Relaxed point defects in Mg2Al2Se3S2 (P-3m1)

Each is one defect in a periodic cell, named by the atoms that it adds and removes. Nearby atoms may have rearranged, and its site needn't be the most stable one. Unless it was free, the lattice is the bulk crystal's, which may come from another functional.

Sc in place of one Mg atom (Al14Mg13S14ScSe21, charge -1), relaxed in HSE06:
63
Lattice="7.6287 6.6066 0 -1.9072 9.91 0 0 0 15.6836" pbc="T T T"
Sc -0.02 2.215 1.548
Mg 3.828 8.814 1.629
Mg 5.708 12.1 1.632
Mg 1.927 5.535 1.658
Mg 5.712 5.469 1.661
Mg 0.019 8.788 1.657
Mg 1.925 12.108 1.673
S -0.002 4.38 2.871
S 3.804 4.402 2.864
S 1.924 7.718 2.894
S 5.75 7.711 2.873
S -0.025 11.022 2.904
S 3.827 10.992 2.862
S 5.728 14.303 2.882
Al -0.52 4.09 5.034
Al 5.718 8.297 5.044
Al 4.344 10.705 5.001
Al 3.791 4.417 5.081
Al 1.831 7.564 5.089
Al 0.153 11.049 5.121
Al 5.611 14.443 5.076
Se 1.743 5.358 5.977
Se 5.636 5.717 5.968
Se 2.102 12.092 5.974
Se -0.019 8.809 6.067
Se 3.594 8.729 6.243
Se 5.707 12.327 6.233
Se 0.197 2.113 6.276
Se 0.008 4.402 9.54
Se 3.818 4.407 9.52
Se 1.903 7.702 9.541
Se 5.724 7.707 9.538
Se 0.009 11 9.543
Se 3.815 11.009 9.529
Se 5.729 14.318 9.535
Al 0.003 2.199 10.603
Al 1.912 5.503 10.605
Al 5.719 5.504 10.593
Al -0.001 8.805 10.619
Al 3.807 8.81 10.599
Al 1.907 12.12 10.593
Al 5.719 12.112 10.592
S 0.008 2.198 12.766
S 1.925 5.507 12.77
S 5.746 5.505 12.758
S 0.001 8.798 12.783
S 3.804 8.816 12.762
S 1.9 12.132 12.758
S 5.717 12.097 12.755
Mg 0.012 4.421 14.047
Mg 5.708 7.698 14.045
Mg 3.846 4.425 14.073
Mg 1.912 7.707 14.106
Mg 0.018 11 14.063
Mg 3.784 11.024 14.06
Mg 5.73 14.278 14.074
Se 5.74 9.896 15.608
Se 3.822 13.21 15.644
Se 1.907 3.294 15.659
Se 0 6.593 15.669
Se 3.829 6.609 15.657
Se -1.9 9.91 15.669
Se 1.91 9.918 15.67

Ge in place of one Al atom (Al13GeMg14S14Se21, charge -1), loosely relaxed in r2SCAN+rVV10:
63
Lattice="7.6287 6.6066 0 -1.9072 9.91 0 0 0 15.6836" pbc="T T T"
Se -0.003 0.012 0.009
Se 1.895 3.342 0.016
Se 3.819 6.631 0.01
Se 0.005 6.655 0.008
Se 1.909 9.938 0.007
Se 5.727 9.955 0.013
Mg -0.002 2.23 1.598
Mg 1.906 5.534 1.602
Mg 5.725 5.522 1.594
Mg 0.005 8.839 1.601
Mg 3.818 8.836 1.593
Mg 1.91 12.142 1.584
Mg 5.721 12.146 1.594
S 0 4.431 2.926
S 3.817 4.428 2.914
S 1.912 7.732 2.918
S 5.724 7.727 2.916
S 0.002 11.035 2.917
S 3.814 11.037 2.91
S 5.726 14.337 2.92
Al 0.008 4.409 5.093
Al 3.82 4.413 5.079
Al 1.918 7.712 5.083
Al 5.734 7.72 5.082
Al 0.003 11.019 5.083
Al 3.824 11.022 5.074
Al 5.727 14.314 5.085
Se 1.912 12.121 6.149
Se 0.003 2.207 6.168
Se 1.914 5.515 6.159
Se 5.723 5.515 6.152
Se 0.003 8.814 6.151
Se 3.818 8.823 6.151
Se 5.72 12.119 6.16
Se 0.118 10.943 9.444
Se 3.772 4.327 9.541
Se 0.002 4.377 9.513
Se 5.609 7.646 9.463
Se 5.692 14.249 9.502
Se 1.916 7.652 9.562
Se 3.85 10.987 9.565
Al 5.659 5.465 10.521
Al -0.007 8.778 10.521
Al 1.804 5.417 10.567
Al 3.821 8.77 10.586
Al 1.901 12.044 10.585
Al 5.826 12.039 10.562
Ge -0.006 0.794 11.195
S 5.694 5.548 12.734
S 0.023 8.843 12.74
S -0.002 2.279 12.83
S 1.907 5.536 12.763
S 3.826 8.837 12.773
S 1.9 12.129 12.771
S 5.716 12.157 12.758
Mg 3.793 4.427 14.046
Mg 1.93 7.734 14.044
Mg 3.818 11.046 14.031
Mg 5.716 14.349 14.021
Mg -0.007 4.527 14.069
Mg 5.717 7.759 14.104
Mg 0.002 11.056 14.101
Se 3.812 13.247 15.674

Ge in place of one Al atom (Al31GeMg32S32Se48, charge +1), relaxed in r2SCAN+rVV10:
144
Lattice="15.2574 0 0 7.6287 13.2133 0 0 0 15.6836" pbc="T T T"
Se 7.626 -0.001 0.006
Se 5.718 3.301 -0.001
Se 9.533 3.301 -0.001
Se 11.442 6.608 -0.001
Se 15.254 6.622 0.013
Se 19.066 6.608 -0.001
Se 9.535 9.911 -0.001
Se 13.349 9.911 0.006
Se 17.161 9.911 0.006
Se 20.974 9.912 -0.001
Se 11.454 13.206 0.013
Se 19.057 13.207 0.013
Mg 3.821 2.201 1.613
Mg 7.626 2.201 1.612
Mg 11.431 2.201 1.613
Mg 15.255 2.203 1.607
Mg 5.721 5.507 1.607
Mg 9.531 5.507 1.607
Mg 13.344 5.515 1.613
Mg 17.166 5.515 1.614
Mg 7.627 8.806 1.608
Mg 11.442 8.81 1.612
Mg 15.255 8.819 1.621
Mg 19.068 8.81 1.612
Mg 9.539 12.105 1.613
Mg 13.356 12.108 1.621
Mg 17.154 12.108 1.621
Mg 20.971 12.105 1.614
S 1.904 1.102 2.902
S 5.721 1.1 2.919
S 9.531 1.101 2.919
S 13.349 1.102 2.902
S 3.81 4.404 2.909
S 7.626 4.404 2.911
S 11.443 4.404 2.908
S 15.255 4.404 2.901
S 5.719 7.708 2.911
S 9.535 7.708 2.911
S 13.348 7.711 2.919
S 17.163 7.711 2.919
S 7.627 11.014 2.909
S 11.443 11.01 2.919
S 15.256 11.012 2.926
S 19.067 11.01 2.919
Al 1.904 1.1 5.067
Al 5.72 1.1 5.083
Al 9.531 1.1 5.083
Al 13.347 1.1 5.067
Al 3.81 4.402 5.074
Al 7.625 4.403 5.075
Al 11.44 4.403 5.074
Al 15.254 4.403 5.066
Al 5.719 7.707 5.075
Al 9.532 7.706 5.075
Al 13.346 7.708 5.083
Al 17.162 7.708 5.083
Al 7.625 11.01 5.074
Al 11.441 11.008 5.082
Al 15.254 11.009 5.091
Al 19.068 11.008 5.082
Se 15.254 2.201 6.141
Se 3.805 2.2 6.151
Se 7.625 2.204 6.158
Se 11.445 2.2 6.15
Se 5.716 5.503 6.15
Se 9.534 5.502 6.151
Se 13.35 5.499 6.15
Se 17.158 5.499 6.151
Se 7.626 8.809 6.151
Se 11.436 8.805 6.158
Se 15.254 8.804 6.16
Se 19.071 8.805 6.158
Se 9.53 12.115 6.15
Se 13.343 12.112 6.16
Se 17.164 12.112 6.16
Se 20.978 12.116 6.15
Se 1.887 1.112 9.542
Se 5.713 1.103 9.528
Se 9.542 1.104 9.529
Se 13.367 1.113 9.539
Se 3.814 4.407 9.523
Se 7.627 4.412 9.521
Se 11.437 4.409 9.522
Se 15.255 4.385 9.542
Se 5.724 7.706 9.521
Se 9.529 7.707 9.521
Se 13.353 7.704 9.53
Se 17.158 7.706 9.528
Se 7.628 11.008 9.524
Se 11.439 11.019 9.528
Se 15.255 11.014 9.533
Se 19.073 11.02 9.529
Al 3.846 2.23 10.629
Al 7.626 2.214 10.604
Al 11.41 2.231 10.629
Ge 15.254 2.203 10.637
Al 5.726 5.51 10.606
Al 9.526 5.512 10.606
Al 13.308 5.522 10.63
Al 17.201 5.525 10.629
Al 7.626 8.801 10.607
Al 11.432 8.805 10.605
Al 15.256 8.814 10.62
Al 19.078 8.806 10.604
Al 9.528 12.071 10.629
Al 13.351 12.114 10.619
Al 17.161 12.114 10.619
Al 20.984 12.073 10.629
S 3.8 2.203 12.782
S 7.626 2.206 12.764
S 11.45 2.203 12.783
S 15.255 2.202 12.783
S 5.717 5.505 12.766
S 9.533 5.505 12.766
S 13.351 5.497 12.783
S 17.156 5.497 12.783
S 7.625 8.809 12.767
S 11.436 8.807 12.765
S 15.253 8.804 12.78
S 19.071 8.807 12.765
S 9.528 12.12 12.783
S 13.342 12.115 12.78
S 17.166 12.116 12.779
S 20.981 12.12 12.782
Mg 1.96 1.069 14.14
Mg 5.73 1.101 14.094
Mg 9.521 1.101 14.094
Mg 13.293 1.069 14.138
Mg 3.822 4.411 14.098
Mg 7.626 4.408 14.087
Mg 11.428 4.411 14.099
Mg 15.254 4.469 14.139
Mg 5.721 7.706 14.087
Mg 9.53 7.706 14.088
Mg 13.342 7.718 14.094
Mg 17.167 7.719 14.094
Mg 7.626 10.998 14.099
Mg 11.447 11.001 14.095
Mg 15.255 11.012 14.093
Mg 19.063 11.002 14.094
Se 15.254 0.008 15.667
Se 13.354 3.3 15.667
Se 17.156 3.301 15.668
Se 7.626 6.607 15.681

Ge in place of one Al atom (Al31GeMg32S32Se48, atomic moments summing to 0.7 μB), relaxed in r2SCAN+rVV10:
144
Lattice="15.2574 0 0 7.6287 13.2133 0 0 0 15.6836" pbc="T T T"
Se 9.534 3.307 0.001
Se 3.812 6.604 0.001
Se 7.626 6.608 -0.001
Se 11.44 6.607 -0.001
Se 15.255 6.613 0.005
Se 11.444 13.209 0.004
Se 19.063 13.211 0.002
Mg 3.815 2.202 1.602
Mg 7.626 2.202 1.598
Mg 11.438 2.203 1.601
Mg 15.254 2.203 1.599
Mg 5.72 5.506 1.599
Mg 9.533 5.508 1.599
Mg 13.345 5.51 1.602
Mg 17.163 5.508 1.603
Mg 7.624 8.809 1.598
Mg 11.439 8.811 1.597
Mg 15.255 8.814 1.605
Mg 19.069 8.809 1.597
Mg 9.534 12.11 1.601
Mg 13.351 12.11 1.602
Mg 17.158 12.11 1.603
Mg 20.973 12.109 1.6
S 1.902 1.103 2.906
S 5.721 1.101 2.909
S 9.533 1.102 2.908
S 13.349 1.101 2.906
S 3.812 4.406 2.905
S 7.627 4.406 2.906
S 11.441 4.406 2.905
S 15.254 4.404 2.907
S 5.718 7.708 2.907
S 9.533 7.71 2.906
S 13.345 7.711 2.91
S 17.164 7.71 2.91
S 7.625 11.012 2.903
S 11.441 11.011 2.909
S 15.254 11.012 2.913
S 19.067 11.009 2.909
Al 1.903 1.099 5.072
Al 5.719 1.101 5.073
Al 9.532 1.1 5.073
Al 13.347 1.099 5.071
Al 3.812 4.403 5.07
Al 7.625 4.403 5.07
Al 11.439 4.404 5.069
Al 15.255 4.402 5.073
Al 5.719 7.707 5.07
Al 9.532 7.707 5.07
Al 13.348 7.707 5.074
Al 17.161 7.707 5.074
Al 7.624 11.009 5.067
Al 11.439 11.009 5.073
Al 15.255 11.009 5.078
Al 19.068 11.009 5.073
Se 3.811 2.201 6.146
Se 7.627 2.203 6.149
Se 11.44 2.203 6.145
Se 5.72 5.504 6.146
Se 9.532 5.504 6.146
Se 13.347 5.502 6.147
Se 17.164 5.502 6.147
Se 7.626 8.807 6.145
Se 11.439 8.804 6.148
Se 19.071 8.805 6.148
Se 9.53 12.108 6.145
Se 20.977 12.108 6.145
Se 15.254 2.2 6.154
Se 15.255 8.805 6.155
Se 13.346 12.111 6.15
Se 17.163 12.111 6.152
Se 2.039 1.034 9.474
Se 13.205 1.022 9.47
Se 5.743 1.101 9.538
Se 9.502 1.094 9.536
Se 3.813 4.408 9.543
Se 7.622 4.404 9.538
Se 11.442 4.399 9.545
Se 15.26 4.529 9.482
Se 5.719 7.711 9.54
Se 9.534 7.704 9.54
Se 13.333 7.716 9.536
Se 17.171 7.721 9.536
Se 7.625 11.013 9.535
Se 11.455 10.989 9.535
Se 15.255 11.002 9.528
Se 19.059 10.987 9.533
Al 3.845 2.191 10.605
Al 7.628 2.202 10.618
Al 11.404 2.183 10.604
Ge 15.251 2.19 10.592
Al 5.722 5.507 10.609
Al 9.532 5.501 10.608
Al 13.345 5.523 10.608
Al 17.168 5.529 10.609
Al 7.628 8.812 10.608
Al 11.44 8.806 10.617
Al 15.252 8.804 10.608
Al 19.067 8.805 10.616
Al 9.559 12.094 10.6
Al 13.357 12.106 10.606
Al 17.158 12.103 10.607
Al 20.949 12.091 10.602
S 3.805 2.204 12.77
S 7.625 2.21 12.781
S 11.445 2.208 12.769
S 15.256 2.208 12.823
S 5.722 5.507 12.774
S 9.532 5.51 12.773
S 13.346 5.499 12.773
S 17.166 5.501 12.774
S 7.623 8.807 12.771
S 11.434 8.805 12.779
S 15.257 8.8 12.773
S 19.074 8.804 12.778
S 9.527 12.115 12.766
S 13.34 12.112 12.771
S 17.166 12.116 12.772
S 20.979 12.117 12.767
Mg 1.935 1.082 14.099
Mg 5.717 1.103 14.079
Mg 9.534 1.106 14.079
Mg 13.315 1.085 14.097
Mg 3.818 4.406 14.079
Mg 7.627 4.408 14.084
Mg 11.435 4.408 14.08
Mg 15.257 4.445 14.101
Mg 5.72 7.706 14.084
Mg 9.529 7.708 14.083
Mg 13.345 7.707 14.08
Mg 17.167 7.707 14.083
Mg 7.624 11.007 14.074
Mg 11.436 11.01 14.08
Mg 15.254 11.01 14.075
Mg 19.07 11.01 14.078
Se 7.625 0 15.677
Se 15.253 0.002 15.671
Se 5.717 3.305 15.682
Se 13.351 3.303 15.672
Se 17.16 3.301 15.673
Se 9.529 9.912 15.681
Se 13.348 9.909 15.679
Se 17.161 9.911 15.679
Se 20.978 9.912 15.679

Ge in place of one Al atom (Al13GeMg14S14Se21, charge +1), loosely relaxed in HSE06:
63
Lattice="7.6287 6.6066 0 -1.9072 9.91 0 0 0 15.6836" pbc="T T T"
Se -0.002 6.625 0.001
Se 3.799 6.595 0
Se 1.927 9.903 0.001
Mg 0.002 2.199 1.597
Mg 1.901 5.501 1.612
Mg 5.722 5.496 1.602
Mg 0.005 8.815 1.613
Mg 3.823 8.801 1.613
Mg 1.918 12.111 1.601
Mg 5.72 12.115 1.602
S -0.004 4.399 2.877
S 3.811 4.398 2.884
S 1.911 7.705 2.891
S 5.729 7.699 2.877
S 0.006 11.015 2.878
S 3.823 11.006 2.885
S 5.725 14.318 2.885
Al 0.006 4.401 5.038
Al 3.818 4.401 5.045
Al 5.729 7.704 5.038
Al 0.008 11.008 5.039
Al 3.826 11.006 5.046
Al 5.729 14.316 5.046
Al 1.916 7.704 5.05
Se 0.002 2.201 6.108
Se 1.904 5.502 6.116
Se 5.72 5.508 6.113
Se 0.004 8.812 6.116
Se 3.821 8.806 6.117
Se 1.91 12.108 6.11
Se 5.728 12.115 6.113
Se 3.822 4.423 9.534
Se 1.908 7.712 9.535
Se 3.791 11.01 9.527
Se 5.726 14.296 9.528
Se -0.005 4.362 9.568
Se 5.75 7.724 9.559
Se -0.032 11.026 9.567
Al 1.931 5.523 10.637
Al 5.732 5.475 10.637
Al -0.015 8.774 10.639
Al 3.78 8.837 10.639
Al 1.919 12.144 10.635
Al 5.673 12.116 10.636
Ge -0.011 2.198 10.651
S 0.001 2.205 12.787
S 1.902 5.504 12.781
S 5.724 5.514 12.783
S -0.003 8.816 12.784
S 3.817 8.812 12.784
S 1.898 12.117 12.781
S 5.722 12.107 12.781
Mg 3.812 4.403 14.105
Mg -0.001 4.471 14.141
Mg 1.906 7.709 14.104
Mg 5.665 7.679 14.141
Mg 0.055 10.981 14.142
Mg 3.815 11.016 14.105
Mg 5.717 14.317 14.104
Se 5.735 9.903 15.649
Se -0.001 0.014 15.65
Se 1.894 3.294 15.65
Se 3.816 13.214 15.67

Ge in place of one Al atom (Al13GeMg14S14Se21, atomic moments summing to 0.7 μB), relaxed in HSE06:
63
Lattice="7.6287 6.6066 0 -1.9072 9.91 0 0 0 15.6836" pbc="T T T"
Se 0.002 6.62 0.013
Se 3.808 6.608 0.009
Se 1.912 9.91 0.01
Se 3.815 13.217 0.003
Mg 0.002 2.202 1.595
Mg 1.906 5.505 1.602
Mg 5.723 5.504 1.595
Mg 0.003 8.814 1.603
Mg 3.82 8.806 1.602
Mg 1.912 12.113 1.596
Mg 5.722 12.114 1.595
S 0 4.402 2.895
S 3.817 4.403 2.893
S 1.91 7.707 2.898
S 5.727 7.704 2.896
S 0.003 11.014 2.896
S 3.819 11.01 2.893
S 5.725 14.314 2.894
Al 0.01 4.4 5.054
Al 3.822 4.4 5.051
Al 1.916 7.705 5.056
Al 5.729 7.705 5.055
Al 0.011 11.008 5.055
Al 3.824 11.006 5.052
Al 5.731 14.312 5.052
Se 0.004 2.2 6.126
Se 1.911 5.504 6.123
Se 5.724 5.503 6.119
Se 0.004 8.807 6.123
Se 3.818 8.809 6.124
Se 1.914 12.111 6.121
Se 5.725 12.111 6.12
Se 0.003 4.501 9.544
Se 5.563 7.644 9.51
Se 0.161 10.931 9.509
Se 3.796 4.364 9.57
Se 1.89 7.686 9.561
Se 3.866 11.011 9.568
Se 5.698 14.34 9.578
Ge -0.005 2.162 10.596
Al 1.911 5.506 10.641
Al 5.667 5.496 10.632
Al 0.006 8.789 10.631
Al 3.77 8.811 10.632
Al 1.953 12.083 10.637
Al 5.731 12.144 10.644
S -0.008 2.223 12.82
S 1.91 5.512 12.801
S 5.716 5.517 12.793
S -0.009 8.818 12.792
S 3.804 8.821 12.793
S 1.905 12.117 12.797
S 5.723 12.125 12.804
Mg 0 4.448 14.113
Mg 3.816 4.409 14.092
Mg 1.903 7.718 14.089
Mg 5.69 7.702 14.104
Mg 0.02 11.004 14.105
Mg 3.811 11.019 14.09
Mg 5.717 14.324 14.09
Se -0.002 0.009 15.68
Se 1.903 3.303 15.68
Se 5.724 9.911 15.678

Ge in place of one Al atom (Al13GeMg14S14Se21, charge -1), relaxed in HSE06:
63
Lattice="7.6287 6.6066 0 -1.9072 9.91 0 0 0 15.6836" pbc="T T T"
Se 1.897 3.34 0.01
Se 3.817 6.63 0.009
Se 7.625 6.612 0.013
Se 0.002 6.661 0.015
Se 1.908 9.936 0.007
Se 5.731 9.953 0.01
Mg 0 2.228 1.586
Mg 1.906 5.532 1.592
Mg 5.725 5.519 1.584
Mg 0.006 8.842 1.595
Mg 3.819 8.834 1.583
Mg 1.912 12.139 1.574
Mg 5.722 12.144 1.584
S 0 4.428 2.907
S 3.817 4.425 2.893
S 1.913 7.731 2.899
S 5.725 7.725 2.894
S 0.004 11.039 2.897
S 3.816 11.034 2.89
S 5.727 14.336 2.901
Al 3.825 11.024 5.049
Al 0.01 4.411 5.068
Al 3.822 4.413 5.052
Al 1.921 7.715 5.058
Al 5.735 7.721 5.055
Al 0.005 11.023 5.057
Al 5.728 14.316 5.06
Se 0.004 2.21 6.139
Se 1.916 5.517 6.13
Se 5.723 5.518 6.123
Se 0.004 8.818 6.122
Se 3.822 8.825 6.124
Se 1.912 12.122 6.123
Se 5.722 12.12 6.133
Se 0.004 4.385 9.535
Se 5.603 7.644 9.517
Se 0.119 10.941 9.495
Se 5.684 14.266 9.545
Se 3.753 4.321 9.566
Se 1.931 7.657 9.585
Se 3.853 10.994 9.597
Al 5.641 5.456 10.549
Al 0.001 8.768 10.547
Al 1.799 5.429 10.587
Al 3.814 8.779 10.618
Al 1.905 12.045 10.617
Al 5.831 12.049 10.581
Ge -0.008 0.788 11.208
S -0.003 2.277 12.835
S 1.905 5.534 12.778
S 5.696 5.547 12.753
S 0.021 8.842 12.756
S 3.827 8.83 12.799
S 1.897 12.121 12.798
S 5.715 12.155 12.773
Mg 3.796 4.427 14.047
Mg 1.924 7.732 14.048
Mg 3.819 11.042 14.039
Mg 5.717 14.348 14.025
Mg -0.008 4.535 14.078
Mg 5.721 7.753 14.113
Mg -0.003 11.048 14.109
Se 3.813 13.243 15.671

Cl in place of one S atom (Al14ClMg14S13Se21, charge -1), relaxed in r2SCAN+rVV10:
63
Lattice="7.6287 6.6066 0 -1.9072 9.91 0 0 0 15.6836" pbc="T T T"
Se -0.002 0.036 0.015
Se 3.786 6.605 0.02
Se -0.004 6.656 0.023
Se 1.935 9.91 0.012
Mg -0.001 2.214 1.6
Mg 1.894 5.516 1.595
Mg 5.715 5.511 1.584
Mg 0.004 8.835 1.61
Mg 3.82 8.807 1.598
Mg 1.916 12.128 1.574
Mg 5.716 12.134 1.573
S -0.007 4.416 2.905
S 3.807 4.416 2.904
S 1.905 7.717 2.921
S 5.722 7.716 2.914
S 0.011 11.033 2.913
S 3.822 11.021 2.888
S 5.717 14.33 2.909
Al 0.012 4.416 5.074
Al 3.818 4.42 5.071
Al 1.906 7.716 5.087
Al 5.721 7.721 5.08
Al 0.016 11.024 5.08
Al 3.828 11.025 5.053
Al 5.727 14.324 5.074
Se 0.003 2.214 6.143
Se 5.723 5.517 6.142
Se 3.805 8.834 6.136
Se 1.928 12.132 6.132
Se 5.726 12.119 6.14
Se 1.908 5.515 6.161
Se -0.006 8.823 6.151
Se 5.47 7.754 9.33
Se 0.264 11.052 9.327
Se 5.735 14.101 9.435
Se 3.954 4.509 9.648
Se 3.842 10.988 9.556
Se 0.066 4.121 9.685
Se 1.698 7.686 9.651
Al 0.007 1.535 10.477
Al 3.644 8.755 10.541
Al 1.916 5.45 10.58
Al 6.173 5.781 10.616
Al -0.458 9.079 10.622
Al 5.818 11.959 10.579
Al 1.986 12.212 10.552
Cl -0.011 2.208 12.74
S 3.853 8.803 12.737
S 1.863 12.106 12.747
S 1.885 5.484 12.791
S 5.731 5.548 12.779
S -0.007 8.855 12.785
S 5.731 12.112 12.769
Mg 3.818 4.406 13.996
Mg 1.919 7.718 13.983
Mg 3.798 11.021 13.998
Mg 5.719 14.356 14.022
Mg -0.01 4.528 14.129
Mg 5.65 7.657 14.129
Mg 0.058 10.963 14.133
Se 5.733 9.907 15.646
Se 1.885 3.297 15.657
Se 3.812 13.226 15.666

Cl in place of one S atom (Al14ClMg14S13Se21, atomic moments summing to 0.3 μB), loosely relaxed in r2SCAN+rVV10:
63
Lattice="7.6287 6.6066 0 -1.9072 9.91 0 0 0 15.6836" pbc="T T T"
Se 3.784 6.603 0.014
Se -0.003 6.662 0.017
Se 1.942 9.91 0.01
Mg 0.001 2.21 1.599
Mg 1.894 5.516 1.613
Mg 5.72 5.508 1.593
Mg 0.006 8.835 1.62
Mg 3.824 8.808 1.615
Mg 1.92 12.127 1.589
Mg 5.716 12.135 1.59
S -0.008 4.411 2.896
S 3.809 4.412 2.895
S 1.908 7.717 2.917
S 5.727 7.711 2.902
S 0.01 11.031 2.901
S 3.825 11.019 2.891
S 5.722 14.331 2.902
Al 0.009 4.411 5.067
Al 3.819 4.41 5.063
Al 1.911 7.709 5.082
Al 5.725 7.711 5.07
Al 0.014 11.015 5.07
Al 3.828 11.019 5.058
Al 5.727 14.318 5.069
Se 0.004 2.207 6.136
Se 5.722 5.509 6.137
Se -0.003 8.816 6.143
Se 3.815 8.823 6.135
Se 1.92 12.123 6.131
Se 5.727 12.117 6.142
Se 1.909 5.505 6.15
Se 5.538 7.707 9.387
Se 0.207 11.013 9.383
Se 3.844 10.995 9.528
Se 5.723 14.23 9.494
Se 0.03 4.189 9.632
Se 3.877 4.442 9.579
Se 1.777 7.679 9.592
Al 0.009 1.76 10.477
Al 1.891 5.447 10.595
Al 5.847 5.604 10.578
Al 3.712 8.779 10.561
Al -0.164 8.918 10.587
Al 5.779 12.022 10.588
Al 1.974 12.15 10.574
Cl -0.007 2.239 12.709
S 3.836 8.818 12.742
S 1.889 5.498 12.777
S 5.728 5.56 12.762
S -0.011 8.87 12.771
S 1.878 12.125 12.752
S 5.737 12.114 12.767
Mg 3.82 4.418 14.038
Mg 1.909 7.728 14.026
Mg 3.808 11.031 14.035
Mg 5.716 14.345 14.036
Mg -0.003 4.541 14.164
Mg 5.629 7.668 14.155
Mg 0.082 10.974 14.162
Se 1.887 3.3 15.646
Se 5.738 9.911 15.637
Se -0.004 0.036 15.657
Se 3.816 13.229 15.662

Cl in place of one S atom (Al32ClMg32S31Se48, charge +1), loosely relaxed in r2SCAN+rVV10:
144
Lattice="15.2574 0 0 7.6287 13.2133 0 0 0 15.6836" pbc="T T T"
Se 7.628 0.002 0.003
Se 15.256 6.647 0.028
Se 13.348 9.91 0.004
Se 17.165 9.91 0.003
Se 11.476 13.193 0.029
Se 19.036 13.194 0.029
Mg 3.83 2.201 1.614
Mg 7.628 2.197 1.607
Mg 11.425 2.201 1.614
Mg 15.257 2.203 1.613
Mg 5.723 5.507 1.6
Mg 9.533 5.507 1.6
Mg 13.342 5.521 1.613
Mg 17.171 5.521 1.614
Mg 7.628 8.806 1.601
Mg 11.447 8.812 1.607
Mg 15.257 8.835 1.63
Mg 19.067 8.812 1.608
Mg 9.545 12.098 1.615
Mg 13.371 12.1 1.631
Mg 17.142 12.1 1.631
Mg 20.969 12.099 1.614
S 1.908 1.1 2.894
S 5.727 1.097 2.92
S 9.53 1.097 2.921
S 13.348 1.101 2.894
S 3.808 4.402 2.898
S 7.628 4.402 2.903
S 11.448 4.402 2.898
S 15.257 4.407 2.893
S 5.718 7.71 2.904
S 9.538 7.709 2.904
S 13.352 7.716 2.92
S 17.163 7.716 2.92
S 7.628 11.017 2.898
S 11.45 11.009 2.921
S 15.257 11.012 2.943
S 19.064 11.009 2.921
Al 1.911 1.097 5.062
Al 5.722 1.099 5.084
Al 9.533 1.1 5.084
Al 13.345 1.097 5.062
Al 3.811 4.402 5.066
Al 7.628 4.402 5.068
Al 11.443 4.403 5.065
Al 15.256 4.408 5.061
Al 5.719 7.707 5.069
Al 9.537 7.707 5.069
Al 13.349 7.708 5.084
Al 17.164 7.708 5.084
Al 7.628 11.012 5.066
Al 11.443 11.009 5.084
Al 15.257 11.01 5.107
Al 19.069 11.009 5.084
Se 3.807 2.203 6.146
Se 11.448 2.203 6.146
Se 15.256 2.201 6.131
Se 5.718 5.502 6.141
Se 9.537 5.503 6.141
Se 13.351 5.498 6.146
Se 17.161 5.498 6.146
Se 7.628 8.809 6.14
Se 9.53 12.115 6.147
Se 20.982 12.115 6.146
Se 7.627 2.204 6.156
Se 11.44 8.806 6.157
Se 15.256 8.802 6.167
Se 19.073 8.806 6.157
Se 13.345 12.113 6.166
Se 17.168 12.113 6.167
Se 1.926 1.091 9.499
Se 5.716 1.107 9.532
Se 9.54 1.105 9.53
Se 13.328 1.093 9.501
Se 3.815 4.408 9.53
Se 7.627 4.407 9.516
Se 11.44 4.409 9.528
Se 15.255 4.432 9.5
Se 5.72 7.711 9.517
Se 9.534 7.71 9.517
Se 13.349 7.707 9.53
Se 17.163 7.707 9.53
Se 7.628 11.012 9.529
Se 11.438 11.016 9.53
Se 15.256 11.014 9.535
Se 19.075 11.018 9.531
Al 15.256 2.206 10.396
Al 3.826 2.214 10.608
Al 7.629 2.21 10.6
Al 11.427 2.216 10.607
Al 5.729 5.514 10.599
Al 9.525 5.512 10.599
Al 13.333 5.516 10.607
Al 17.178 5.516 10.607
Al 7.627 8.801 10.599
Al 11.437 8.809 10.6
Al 15.256 8.812 10.612
Al 19.074 8.81 10.6
Al 9.533 12.098 10.607
Al 13.349 12.114 10.613
Al 17.163 12.115 10.613
Al 20.98 12.099 10.607
Cl 15.256 2.205 12.597
S 3.78 2.203 12.772
S 7.626 2.209 12.763
S 11.474 2.203 12.772
S 5.719 5.506 12.761
S 9.534 5.506 12.762
S 13.365 5.478 12.771
S 17.146 5.479 12.771
S 7.627 8.81 12.761
S 11.436 8.806 12.763
S 15.255 8.804 12.776
S 19.076 8.806 12.763
S 9.519 12.14 12.771
S 13.344 12.116 12.776
S 17.168 12.116 12.777
S 20.993 12.141 12.771
Mg 5.731 1.106 14.081
Mg 9.523 1.106 14.081
Mg 3.829 4.415 14.081
Mg 7.627 4.408 14.08
Mg 11.426 4.415 14.08
Mg 5.723 7.707 14.08
Mg 9.532 7.707 14.08
Mg 13.34 7.716 14.081
Mg 17.171 7.717 14.081
Mg 7.627 10.993 14.08
Mg 11.445 11 14.081
Mg 15.256 11.012 14.092
Mg 19.068 11 14.081
Mg 2.026 1.032 14.196
Mg 13.229 1.033 14.195
Mg 15.256 4.542 14.194
Se 15.257 0.033 15.629
Se 13.377 3.288 15.629
Se 17.136 3.288 15.63
Se 5.716 3.298 15.679
Se 9.539 3.299 15.679
Se 7.628 6.607 15.675
Se 11.449 6.606 15.678
Se 19.063 6.606 15.678
Se 9.537 9.917 15.678
Se 20.975 9.917 15.679
